Relaxed structures from a DFT study of the Ta vacancy on Si-terminated CuAl2-type Ta2Si(211)

They can include metastable forms and reference structures, such as a clean host or a free molecule. Learned potentials proposed many of the starting structures, and made any amorphous part.

A slab (Si27Ta47), relaxed in r2SCAN with the first 36 atoms held:
74
Lattice="8.8367 7.8737 0 -6.2795 7.8737 0 0 0 25" pbc="T T F"
Si -0.633 3.919 6.5
Si -1.874 11.793 6.5
Si 3.165 11.793 6.5
Ta -4.425 8.17 6.709
Ta 0.614 8.17 6.709
Ta 5.652 8.17 6.709
Ta 1.886 3.501 7.128
Ta -1.886 6.156 7.082
Ta 3.152 6.156 7.082
Ta 0.646 11.375 7.128
Ta 5.684 11.375 7.128
Ta 1.912 14.03 7.082
Ta -0.614 1.487 7.501
Ta -1.854 9.361 7.501
Ta 3.184 9.361 7.501
Si -4.406 5.739 7.71
Si 0.633 5.739 7.71
Si 5.672 5.739 7.71
Si -3.14 7.558 8.92
Si 1.899 7.558 8.92
Si 6.938 7.558 8.92
Ta -0.652 3.936 9.13
Ta 4.386 3.936 9.13
Ta 3.146 11.81 9.13
Ta 1.886 1.922 9.503
Ta -5.659 7.141 9.548
Ta -0.62 7.141 9.548
Ta 4.418 7.141 9.548
Ta 0.646 9.796 9.503
Ta 5.684 9.796 9.503
Ta -3.12 5.127 9.921
Ta 1.918 5.127 9.921
Ta 0.677 13 9.921
Si -0.633 1.504 10.13
Si -1.874 9.378 10.13
Si 3.165 9.378 10.13
Si 4.412 11.207 11.341
Si 0.625 3.341 11.357
Si -0.632 11.207 11.355
Ta 1.89 7.53 11.586
Ta -3.139 7.586 11.561
Ta 6.921 7.585 11.572
Ta -0.597 5.633 11.944
Ta 4.416 5.62 11.922
Ta 3.159 13.499 11.916
Ta -1.896 2.899 11.967
Ta 3.142 2.873 11.993
Ta 1.883 10.749 11.979
Ta 0.642 0.853 12.331
Ta -0.564 8.738 12.322
Ta 4.454 8.724 12.331
Si -3.135 5.154 12.54
Si 0.667 13.02 12.564
Si 1.961 5.093 12.686
Si -1.868 6.993 13.925
Si 3.173 6.96 13.932
Si 1.918 14.897 13.933
Ta 0.553 3.296 13.987
Ta 4.421 11.093 13.963
Ta -0.638 11.188 13.982
Ta -3.164 9.206 14.229
Ta 1.893 9.254 14.231
Ta 6.906 9.279 14.219
Ta -4.403 6.627 14.277
Ta 5.711 6.574 14.337
Ta 0.621 6.559 14.351
Ta 2.045 12.415 14.723
Ta -2.022 4.528 14.792
Si 0.65 0.958 15.047
Si 4.446 8.747 15.043
Si -0.583 8.834 15.022
Si 0.152 4.739 16.041
Si -0.097 12.618 16.021
Si 4.423 12.595 15.979
